Relaxed surfaces of CuRu2O6 (P321)

Miller indices refer to the conventional cell with roughly a = 8.6 Å, c = 4.4 Å. A slab's termination, or an adsorbate's site, needn't be the most stable one. Unless it was free, the lattice is the bulk crystal's, which may come from another functional.

A (10-10) slab (3 Cu, 18 O and 6 Ru atoms), relaxed in RPBE:
27
Lattice="4.394 0 0 0 8.619 0 0 0 21.2596" pbc="T T F"
O 1.831 2.584 7.093
O 1.046 5.644 7.225
O 1.116 8.516 7.403
Cu 2.316 4.338 7.971
Ru 0.253 7.002 8.083
Ru 2.108 1.309 8.291
O 3.357 0.084 8.778
O 3.233 5.885 8.867
O 3.338 2.954 9.017
O 1.068 1.523 9.822
O 1.057 7.216 9.806
O 1.11 4.446 9.87
Cu 0 0.058 10.63
Ru 0 3.133 10.63
Ru 2.197 5.865 10.63
O 3.326 1.523 11.437
O 3.284 4.446 11.39
O 3.337 7.216 11.454
O 1.056 2.954 12.242
O 1.161 5.885 12.393
O 1.037 0.084 12.482
Ru 2.286 1.309 12.968
Ru 4.141 7.002 13.177
Cu 2.078 4.338 13.289
O 3.278 8.516 13.856
O 3.349 5.644 14.035
O 2.563 2.584 14.167

A (10-10) slab with H added as an adsorbate (6 Cu, 1 H, 36 O and 12 Ru atoms), relaxed in RPBE with the first 30 atoms held:
55
Lattice="-8.7881 0 0 -4.394 -8.619 0 0 0 21.2596" pbc="T T F"
O -11.351 -6.035 5.843
O -6.957 -6.035 5.843
O -7.743 -2.975 5.975
O -3.349 -2.975 5.975
O -7.672 -0.103 6.153
O -3.278 -0.103 6.153
Cu -10.866 -4.281 6.721
Cu -6.472 -4.281 6.721
Ru -8.535 -1.617 6.833
Ru -4.141 -1.617 6.833
Ru -11.074 -7.31 7.041
Ru -6.68 -7.31 7.041
O -9.825 -8.535 7.528
O -5.431 -8.535 7.528
O -9.949 -2.734 7.617
O -5.555 -2.734 7.617
O -9.844 -5.665 7.767
O -5.45 -5.665 7.767
O -12.114 -7.096 8.572
O -7.72 -7.096 8.572
O -7.678 -4.173 8.62
O -3.284 -4.173 8.62
O -7.731 -1.403 8.556
O -3.337 -1.403 8.556
Cu -8.788 -8.56 9.38
Cu -4.394 -8.56 9.38
Ru -8.788 -5.486 9.38
Ru -4.394 -5.486 9.38
Ru -6.591 -2.754 9.38
Ru -2.197 -2.754 9.38
O -9.863 -7.106 10.225
O -5.393 -7.069 10.226
O -9.897 -4.172 10.161
O -5.487 -4.176 10.15
O -5.43 -1.422 10.228
O -1.034 -1.379 10.219
O -7.729 -5.665 10.993
O -7.603 -2.732 11.123
O -7.733 -8.517 11.197
O -3.171 -2.731 11.179
O -3.334 -5.615 11.252
O -12.06 -8.529 11.374
Ru -6.502 -7.297 11.716
Ru -10.733 -7.391 11.861
H -4.059 -5.705 11.902
Ru -4.588 -1.716 11.924
Ru -8.97 -1.542 11.936
Cu -6.746 -4.278 12.042
Cu -10.857 -4.247 12.136
O -1.112 -0.062 12.607
O -5.381 -0.185 12.693
O -5.432 -3.036 12.796
O -9.693 -2.915 12.836
O -6.19 -5.992 12.905
O -10.38 -6.094 13.004

A (10-10) slab with OH added as an adsorbate (6 Cu, 1 H, 37 O and 12 Ru atoms), relaxed in RPBE with the first 30 atoms held:
56
Lattice="-8.7881 0 0 -4.394 -8.619 0 0 0 21.2596" pbc="T T F"
O -11.351 -6.035 5.843
O -6.957 -6.035 5.843
O -7.743 -2.975 5.975
O -3.349 -2.975 5.975
O -7.672 -0.103 6.153
O -3.278 -0.103 6.153
Cu -10.866 -4.281 6.721
Cu -6.472 -4.281 6.721
Ru -8.535 -1.617 6.833
Ru -4.141 -1.617 6.833
Ru -11.074 -7.31 7.041
Ru -6.68 -7.31 7.041
O -9.825 -8.535 7.528
O -5.431 -8.535 7.528
O -9.949 -2.734 7.617
O -5.555 -2.734 7.617
O -9.844 -5.665 7.767
O -5.45 -5.665 7.767
O -12.114 -7.096 8.572
O -7.72 -7.096 8.572
O -7.678 -4.173 8.62
O -3.284 -4.173 8.62
O -7.731 -1.403 8.556
O -3.337 -1.403 8.556
Cu -8.788 -8.56 9.38
Cu -4.394 -8.56 9.38
Ru -8.788 -5.486 9.38
Ru -4.394 -5.486 9.38
Ru -6.591 -2.754 9.38
Ru -2.197 -2.754 9.38
O -9.894 -4.172 10.137
O -5.514 -4.182 10.136
O -9.869 -7.093 10.175
O -5.465 -7.087 10.174
O -1.07 -1.388 10.2
O -5.455 -1.419 10.255
O -7.744 -5.669 10.986
O -3.344 -5.668 10.992
O -3.235 -2.76 11.148
O -7.662 -2.746 11.108
O -12.145 -8.527 11.212
O -7.747 -8.496 11.19
Ru -10.89 -7.312 11.713
Ru -6.488 -7.307 11.716
Ru -9.021 -1.605 11.906
Cu -6.744 -4.278 12.004
Cu -2.313 -4.285 12.024
Ru -4.58 -1.603 12.053
O -5.53 -0.058 12.602
O -1.093 -0.084 12.578
O -5.54 -2.936 12.729
O -9.847 -2.947 12.791
O -10.608 -6.015 12.892
O -6.236 -6.031 12.91
H -2.703 -1.962 13.614
O -3.463 -1.342 13.608

A (10-10) slab with OH added as an adsorbate (6 Cu, 1 H, 37 O and 12 Ru atoms), relaxed in RPBE with the first 30 atoms held:
56
Lattice="-8.7881 0 0 -4.394 -8.619 0 0 0 21.2596" pbc="T T F"
O -11.351 -6.035 5.843
O -6.957 -6.035 5.843
O -7.743 -2.975 5.975
O -3.349 -2.975 5.975
O -7.672 -0.103 6.153
O -3.278 -0.103 6.153
Cu -10.866 -4.281 6.721
Cu -6.472 -4.281 6.721
Ru -8.535 -1.617 6.833
Ru -4.141 -1.617 6.833
Ru -11.074 -7.31 7.041
Ru -6.68 -7.31 7.041
O -9.825 -8.535 7.528
O -5.431 -8.535 7.528
O -9.949 -2.734 7.617
O -5.555 -2.734 7.617
O -9.844 -5.665 7.767
O -5.45 -5.665 7.767
O -12.114 -7.096 8.572
O -7.72 -7.096 8.572
O -7.678 -4.173 8.62
O -3.284 -4.173 8.62
O -7.731 -1.403 8.556
O -3.337 -1.403 8.556
Cu -8.788 -8.56 9.38
Cu -4.394 -8.56 9.38
Ru -8.788 -5.486 9.38
Ru -4.394 -5.486 9.38
Ru -6.591 -2.754 9.38
Ru -2.197 -2.754 9.38
O -9.897 -4.177 10.142
O -5.506 -4.177 10.133
O -9.857 -7.091 10.18
O -5.467 -7.088 10.176
O -5.449 -1.433 10.239
O -1.07 -1.39 10.203
O -7.72 -5.654 10.992
O -3.34 -5.667 11
O -7.651 -2.737 11.11
O -3.244 -2.736 11.121
O -12.158 -8.534 11.207
O -7.744 -8.524 11.263
Ru -10.912 -7.292 11.697
Ru -6.493 -7.277 11.718
Ru -9.024 -1.597 11.913
Cu -6.713 -4.236 12.008
Ru -4.552 -1.578 12.036
Cu -2.327 -4.261 12.05
O -5.551 -0.084 12.56
O -1.107 -0.085 12.614
O -9.816 -2.951 12.765
O -5.488 -2.962 12.754
O -10.619 -6.025 12.902
O -6.217 -6.014 12.917
O -3.558 -1.642 13.714
H -2.848 -0.971 13.713

A (10-10) slab (6 Cu, 36 O and 12 Ru atoms), relaxed in RPBE:
54
Lattice="4.394 0 0 0 8.619 0 0 0 28.7238" pbc="T T F"
O 1.833 2.568 7.084
O 1.037 5.621 7.234
O 1.103 8.499 7.382
Cu 2.293 4.319 7.998
Ru 0.251 6.989 8.078
Ru 2.106 1.286 8.275
O 3.345 0.05 8.785
O 3.234 5.871 8.882
O 3.347 2.929 8.997
O 1.056 1.483 9.791
O 1.047 7.184 9.797
O 1.114 4.415 9.889
Cu 4.335 0.032 10.625
Ru 4.367 3.063 10.617
Ru 2.202 5.865 10.625
O 3.32 1.54 11.436
O 3.295 4.421 11.41
O 3.325 7.184 11.497
O 1.119 2.859 12.207
O 1.127 5.838 12.309
O 1.068 8.613 12.355
Ru 2.191 1.401 13.003
Cu 2.183 4.327 13.137
Ru 0.009 7.145 13.218
O 3.288 2.798 13.903
O 3.279 8.594 13.868
O 3.281 5.786 14.047
O 1.113 1.476 14.677
O 1.106 7.107 14.821
O 1.115 4.285 14.856
Ru 4.385 2.836 15.506
Cu 2.211 0.017 15.587
Ru 2.203 5.71 15.721
O 3.268 1.528 16.415
O 3.326 4.303 16.369
O 3.275 7.168 16.517
O 1.069 2.874 17.227
O 1.1 0.112 17.314
O 1.074 5.849 17.288
Ru 2.192 1.556 18.099
Cu 0.059 4.341 18.098
Ru 0.027 7.373 18.107
O 3.28 0.106 18.835
O 3.347 2.874 18.927
O 3.338 5.792 18.933
O 1.047 7.238 19.727
O 1.16 1.562 19.841
O 1.049 4.36 19.938
Ru 2.288 5.596 20.449
Ru 4.143 2.679 20.646
Cu 2.101 0.009 20.726
O 3.291 4.19 21.342
O 3.357 1.312 21.49
O 2.561 6.878 21.64

A (10-10) slab with H added as an adsorbate (12 Cu, 1 H, 72 O and 24 Ru atoms), relaxed in RPBE with the first 54 atoms held:
109
Lattice="-8.7881 0 0 -4.394 -8.619 0 0 0 28.7238" pbc="T T F"
O -11.349 -6.051 5.834
O -6.955 -6.051 5.834
O -7.751 -2.997 5.984
O -3.357 -2.997 5.984
O -7.685 -0.12 6.132
O -3.291 -0.12 6.132
Cu -10.889 -4.3 6.748
Cu -6.495 -4.3 6.748
Ru -8.537 -1.63 6.828
Ru -4.143 -1.63 6.828
Ru -11.076 -7.333 7.025
Ru -6.682 -7.333 7.025
O -9.837 -8.569 7.535
O -5.443 -8.569 7.535
O -9.948 -2.748 7.632
O -5.554 -2.748 7.632
O -9.836 -5.69 7.747
O -5.441 -5.69 7.747
O -12.126 -7.136 8.541
O -7.732 -7.136 8.541
O -7.741 -1.435 8.547
O -3.347 -1.435 8.547
O -7.674 -4.204 8.639
O -3.28 -4.204 8.639
Cu -8.847 -8.587 9.375
Cu -4.453 -8.587 9.375
Ru -8.815 -5.556 9.367
Ru -4.421 -5.556 9.367
Ru -6.586 -2.754 9.375
Ru -2.192 -2.754 9.375
O -9.862 -7.079 10.186
O -5.468 -7.079 10.186
O -9.888 -4.198 10.16
O -5.494 -4.198 10.16
O -5.463 -1.435 10.247
O -1.069 -1.435 10.247
O -7.669 -5.76 10.957
O -3.275 -5.76 10.957
O -7.662 -2.781 11.059
O -3.268 -2.781 11.059
O -7.72 -0.006 11.105
O -3.326 -0.006 11.105
Ru -10.991 -7.218 11.753
Ru -6.597 -7.218 11.753
Cu -6.605 -4.292 11.887
Cu -2.211 -4.292 11.887
Ru -8.779 -1.474 11.968
Ru -4.385 -1.474 11.968
O -5.509 -0.025 12.618
O -1.115 -0.025 12.618
O -9.894 -5.821 12.653
O -5.5 -5.821 12.653
O -9.901 -2.833 12.797
O -5.507 -2.833 12.797
O -12.072 -7.141 13.429
O -7.675 -7.143 13.429
O -7.682 -4.333 13.603
O -3.272 -4.333 13.609
O -7.686 -1.515 13.57
O -3.282 -1.509 13.573
Cu -10.992 -8.583 14.335
Cu -6.576 -8.597 14.335
Ru -8.795 -5.787 14.262
Ru -4.406 -5.776 14.26
Ru -6.6 -2.917 14.464
Ru -2.185 -2.909 14.476
O -9.849 -4.315 15.134
O -5.467 -4.315 15.106
O -9.914 -7.086 15.171
O -5.514 -7.095 15.166
O -5.511 -1.425 15.21
O -1.12 -1.455 15.279
O -7.708 -5.75 15.989
O -3.318 -5.738 15.977
O -7.708 -2.773 16.037
O -3.323 -2.766 16.045
O -12.099 -8.505 16.07
O -7.66 -8.522 16.078
Ru -4.423 -1.247 16.777
Ru -10.989 -7.065 16.856
Ru -6.573 -7.069 16.858
Cu -8.731 -4.282 16.859
Cu -4.303 -4.287 16.857
Ru -8.765 -1.256 16.863
O -9.906 -8.527 17.559
O -5.497 -8.519 17.62
O -9.82 -5.77 17.705
O -5.409 -5.731 17.688
O -9.852 -2.841 17.713
O -5.392 -2.812 17.688
O -7.732 -1.392 18.477
O -12.001 -7.069 18.588
O -7.568 -7.057 18.632
O -7.725 -4.253 18.657
O -3.36 -1.341 18.654
O -3.275 -4.27 18.798
Ru -6.5 -3.016 19.176
Ru -1.972 -3.108 19.322
H -4.09 -1.417 19.3
Ru -8.984 -6.033 19.398
Ru -4.59 -5.885 19.413
Cu -11.121 -8.609 19.493
Cu -6.489 -8.589 19.561
O -5.493 -4.398 20.086
O -9.786 -4.506 20.168
O -9.818 -7.367 20.255
O -5.32 -7.265 20.292
O -6.164 -1.7 20.352
O -1.661 -1.798 20.465

A (10-10) slab with CH3 added as an adsorbate (1 C, 12 Cu, 3 H, 72 O and 24 Ru atoms), relaxed in RPBE with the first 54 atoms held:
112
Lattice="-8.7881 0 0 -4.394 -8.619 0 0 0 28.7238" pbc="T T F"
O -11.349 -6.051 5.834
O -6.955 -6.051 5.834
O -7.751 -2.997 5.984
O -3.357 -2.997 5.984
O -7.685 -0.12 6.132
O -3.291 -0.12 6.132
Cu -10.889 -4.3 6.748
Cu -6.495 -4.3 6.748
Ru -8.537 -1.63 6.828
Ru -4.143 -1.63 6.828
Ru -11.076 -7.333 7.025
Ru -6.682 -7.333 7.025
O -9.837 -8.569 7.535
O -5.443 -8.569 7.535
O -9.948 -2.748 7.632
O -5.554 -2.748 7.632
O -9.836 -5.69 7.747
O -5.441 -5.69 7.747
O -12.126 -7.136 8.541
O -7.732 -7.136 8.541
O -7.741 -1.435 8.547
O -3.347 -1.435 8.547
O -7.674 -4.204 8.639
O -3.28 -4.204 8.639
Cu -8.847 -8.587 9.375
Cu -4.453 -8.587 9.375
Ru -8.815 -5.556 9.367
Ru -4.421 -5.556 9.367
Ru -6.586 -2.754 9.375
Ru -2.192 -2.754 9.375
O -9.862 -7.079 10.186
O -5.468 -7.079 10.186
O -9.888 -4.198 10.16
O -5.494 -4.198 10.16
O -5.463 -1.435 10.247
O -1.069 -1.435 10.247
O -7.669 -5.76 10.957
O -3.275 -5.76 10.957
O -7.662 -2.781 11.059
O -3.268 -2.781 11.059
O -7.72 -0.006 11.105
O -3.326 -0.006 11.105
Ru -10.991 -7.218 11.753
Ru -6.597 -7.218 11.753
Cu -6.605 -4.292 11.887
Cu -2.211 -4.292 11.887
Ru -8.779 -1.474 11.968
Ru -4.385 -1.474 11.968
O -5.509 -0.025 12.618
O -1.115 -0.025 12.618
O -9.894 -5.821 12.653
O -5.5 -5.821 12.653
O -9.901 -2.833 12.797
O -5.507 -2.833 12.797
O -12.066 -7.142 13.429
O -7.678 -7.145 13.427
O -7.675 -4.335 13.605
O -3.281 -4.334 13.604
O -7.678 -1.511 13.567
O -3.29 -1.51 13.571
Cu -10.966 -8.598 14.345
Cu -6.581 -8.594 14.337
Ru -8.796 -5.787 14.256
Ru -4.399 -5.784 14.259
Ru -6.582 -2.907 14.469
Ru -2.198 -2.903 14.465
O -9.864 -4.315 15.113
O -5.462 -4.314 15.116
O -9.914 -7.087 15.179
O -5.517 -7.088 15.161
O -5.51 -1.449 15.267
O -1.122 -1.444 15.252
O -7.714 -5.752 15.971
O -3.315 -5.746 15.986
O -7.716 -2.763 16.027
O -3.32 -2.771 16.041
O -12.074 -8.51 16.063
O -7.683 -8.51 16.07
Cu -8.756 -4.261 16.796
Cu -4.322 -4.279 16.85
Ru -8.771 -1.245 16.843
Ru -10.981 -7.066 16.88
Ru -6.586 -7.064 16.853
Ru -4.364 -1.245 16.865
O -9.893 -8.515 17.6
O -5.501 -8.51 17.577
O -9.832 -5.73 17.685
O -5.424 -5.736 17.671
O -9.879 -2.81 17.676
O -5.441 -2.83 17.697
O -7.759 -1.395 18.473
O -3.35 -1.377 18.494
O -12.033 -7.067 18.594
O -7.604 -7.045 18.598
O -7.775 -4.273 18.595
O -3.342 -4.261 18.739
Ru -6.53 -3.024 19.184
Ru -2.092 -3.021 19.222
Ru -4.647 -5.933 19.401
Ru -8.901 -5.798 19.351
Cu -6.698 -8.613 19.48
Cu -6.751 -0.033 19.477
O -5.559 -4.452 20.083
O -9.867 -4.4 20.147
O -5.435 -7.311 20.247
O -9.836 -7.343 20.304
O -6.273 -1.753 20.4
O -1.827 -1.723 20.405
C -9.687 -7.294 21.734
H -8.679 -6.933 22.009
H -9.801 -8.31 22.141
H -10.434 -6.623 22.187

A (10-10) slab (6 Cu, 36 O and 12 Ru atoms, net moment 4.2 μB), relaxed in r2SCAN:
54
Lattice="4.313 0 0 0 8.4971 0 0 0 28.525" pbc="T T F"
O 1.77 2.562 7.11
O 1.048 5.529 7.252
O 1.15 8.382 7.397
Cu 2.256 4.249 8.022
Ru 0.25 6.902 8.074
Ru 2.093 1.295 8.289
O 3.331 0.047 8.804
O 3.191 5.756 8.863
O 3.285 2.879 8.954
O 1.059 1.467 9.787
O 1.099 4.36 9.843
O 1.043 7.118 9.754
Cu 4.265 0.042 10.576
Ru 4.29 3.019 10.58
Ru 2.174 5.782 10.58
O 3.266 1.517 11.365
O 3.249 4.367 11.39
O 3.284 7.087 11.432
O 1.117 2.833 12.182
O 1.135 5.724 12.223
O 1.041 8.48 12.238
Ru 2.148 1.373 12.919
Cu 2.159 4.262 13.062
Ru 0.01 7.037 13.126
O 3.231 2.768 13.803
O 3.2 8.477 13.779
O 3.234 5.659 13.951
O 1.079 1.411 14.574
O 1.113 4.229 14.746
O 1.082 7.017 14.722
Ru 4.304 2.789 15.399
Cu 2.154 0.014 15.463
Ru 2.165 5.621 15.606
O 3.178 1.476 16.302
O 3.272 4.231 16.287
O 3.196 7.081 16.343
O 1.064 0.118 17.136
O 1.029 2.838 17.093
O 1.047 5.765 17.16
Ru 2.139 1.534 17.945
Cu 0.048 4.291 17.949
Ru 0.023 7.268 17.945
O 3.214 0.112 18.682
O 3.254 5.716 18.738
O 3.27 2.869 18.771
O 1.028 7.127 19.571
O 1.122 1.507 19.662
O 0.982 4.296 19.721
Ru 2.22 5.544 20.236
Cu 2.057 0.001 20.503
Ru 4.063 2.653 20.451
O 3.163 4.133 21.128
O 3.265 1.28 21.273
O 2.543 6.811 21.415

A (11-21) slab (12 Cu, 72 O and 24 Ru atoms, net moment 5 μB), relaxed in r2SCAN with the first 45 atoms held:
108
Lattice="9.529 0 0 -1.8363 9.3504 0 0 0 26.1395" pbc="T T F"
O 0.181 1.583 10.833
O 5.873 4.643 10.787
O 2.169 7.679 10.857
Ru 7.465 9.073 10.959
Ru 5.336 2.805 11.1
Ru 1.724 5.777 11.1
O 6.935 7.198 11.236
O 1.12 3.978 11.305
O 4.937 0.924 11.359
Ru 5.221 6.346 11.471
Ru 8.847 3.198 11.601
Ru 1.433 9.298 11.601
O -0.364 8.559 11.74
O 7.117 2.377 11.822
O 3.47 5.473 11.808
Cu 6.723 0.45 12.072
Cu -0.866 6.668 12.053
O 2.457 1.624 12.288
O 8.094 4.796 12.372
O 4.44 7.893 12.362
O 8.538 0.027 12.748
O 0.891 6.16 12.81
O 4.701 3.098 12.876
O -0.045 2.527 13.315
O 5.64 5.6 13.263
O 1.938 8.629 13.337
Cu 3.904 4.746 13.576
O 7.825 7.016 13.813
O 5.958 0.701 13.884
O 2.134 3.955 13.86
Ru 1.724 2.096 13.986
Ru 7.288 5.178 14.127
Ru 3.676 8.149 14.127
O 1.194 0.22 14.263
O 3.072 6.351 14.331
O 6.889 3.297 14.386
Ru 7.173 8.719 14.498
Ru 5.221 2.32 14.628
Ru 1.271 5.57 14.628
O 3.424 1.581 14.767
O -0.46 4.75 14.849
O 5.422 7.845 14.835
Cu 8.675 2.823 15.099
Cu 1.086 9.041 15.079
O 4.409 3.997 15.315
O -0.445 3.247 6.337
O 4.665 6.573 6.475
O 1.715 0.528 7.137
Cu 0.028 0.065 7.636
O 3.751 2.274 7.703
O 5.978 8.615 7.725
O 0.154 5.358 7.782
Ru 5.504 6.754 7.918
Ru -0.172 3.539 7.986
Ru 3.268 0.505 8.061
O 8.504 1.661 8.13
O 5.096 4.682 8.154
O 1.213 7.842 8.219
O 7.233 6.103 8.323
O 3.349 9.272 8.419
Ru 3.395 3.94 8.532
Ru -0.422 6.915 8.619
Ru 6.908 0.799 8.67
O 1.47 3.079 8.654
Cu 6.756 4.255 8.97
Cu 2.96 7.429 8.974
O 6.103 2.399 9.337
O 2.535 5.501 9.261
O -1.312 8.504 9.261
O 4.737 7.026 9.623
O 8.448 3.81 9.679
O 2.705 0.72 9.809
O 3.632 3.208 10.239
O 7.479 0.099 10.285
O -0.045 6.25 10.31
Cu 1.92 2.373 10.54
O 8.252 0.918 15.375
O 0.529 7.192 15.467
O 0.949 2.479 15.784
O 2.853 8.566 15.867
O 6.63 5.462 16.003
O 5.791 1.653 16.273
O 1.959 4.953 16.257
O 7.587 7.927 16.312
Cu 5.895 7.095 16.676
O 2.079 0.131 16.871
O 7.938 3.158 16.967
Ru 3.627 4.487 17.079
O 4.183 6.35 17.092
Ru 7.434 1.181 17.233
Ru -0.304 7.543 17.307
O 3.156 2.535 17.361
Ru 1.356 1.81 17.46
O -0.584 5.662 17.514
O 5.067 8.662 17.49
Ru 3.177 8.018 17.601
Ru 7.092 4.653 17.672
O 9.186 0.963 17.806
O 5.333 3.85 17.846
O 1.519 7.027 17.944
Cu 4.824 1.973 18.171
Cu 1.109 5.056 18.22
O 4.445 0.135 18.483
O 0.844 3.177 18.49
O 2.88 4.773 18.721
O 6.595 1.665 18.757
O -0.835 8.117 18.785
O 7.194 5.233 19.233

A (0001) slab (9 Cu, 54 O and 18 Ru atoms, net moment 2.9 μB), relaxed in r2SCAN with the first 36 atoms held:
81
Lattice="8.4971 0 0 -4.2485 7.3587 0 0 0 27.3166" pbc="T T F"
O 2.778 1.64 11.437
O 5.688 1.585 11.437
O 4.28 4.133 11.437
O 0.039 1.663 11.523
O -1.398 3.985 11.481
O 1.496 4.155 11.481
O -2.828 6.493 11.523
O -0.098 6.577 11.481
O 2.789 6.561 11.523
Cu 0 0 12.56
Ru 5.543 0 12.56
Ru 1.477 2.558 12.56
Ru -2.772 4.801 12.56
O 4.15 0.782 13.639
O 7.038 0.797 13.597
O 1.42 0.865 13.597
O 5.744 3.203 13.639
O 2.851 3.373 13.639
O 4.288 5.696 13.597
O 0.032 3.225 13.682
O -1.471 5.719 13.682
O 1.439 5.773 13.682
Ru 2.7 0 14.716
Ru -1.35 2.339 14.716
Cu 4.249 2.453 14.702
Cu 0 4.906 14.73
Ru 2.898 5.02 14.716
O 2.778 1.64 15.75
O 5.688 1.585 15.75
O 0.039 1.663 15.836
O -1.398 3.985 15.794
O 4.28 4.133 15.75
O 1.496 4.155 15.794
O -2.828 6.493 15.836
O -0.098 6.577 15.794
O 2.789 6.561 15.836
Cu 0 0 6.801
O 0.887 1.704 6.86
O -3.216 5.738 6.86
O 2.329 7.275 6.86
Ru 5.791 0.014 8.446
Ru 1.366 2.336 8.446
Ru 5.589 5.008 8.446
O 4.255 0.792 9.14
O 2.807 3.278 9.14
O 5.683 3.289 9.14
O 1.524 0.716 9.247
O 7.115 0.962 9.247
O 4.106 5.681 9.247
O 0.005 3.242 9.259
O -1.444 5.733 9.259
O 1.438 5.742 9.259
Cu 4.249 2.453 10.343
Cu 0 4.906 10.45
Ru -1.355 2.374 10.47
Ru 2.87 4.998 10.47
Ru -1.515 7.345 10.47
Ru 1.443 2.564 16.842
Ru -2.75 4.827 16.842
Ru 1.307 7.327 16.842
Cu 0 0 16.863
O 1.399 0.818 18.003
O 4.247 0.783 18.039
O 7.089 0.802 18.003
O 0.098 3.202 17.985
O 2.803 3.289 18.039
O 5.695 3.287 18.039
O -1.525 5.673 17.985
O 4.258 5.738 18.003
O 1.427 5.843 17.985
Ru 2.863 0.148 18.963
Ru 6.937 2.405 18.963
Ru 2.946 4.805 18.963
Cu 0 4.906 19.111
O 2.77 1.494 20.172
O 5.818 1.652 20.172
O -0.866 3.489 20.158
O 4.157 4.213 20.172
O 1.66 4.864 20.158
O -0.794 6.364 20.158
Cu 4.249 2.453 20.496
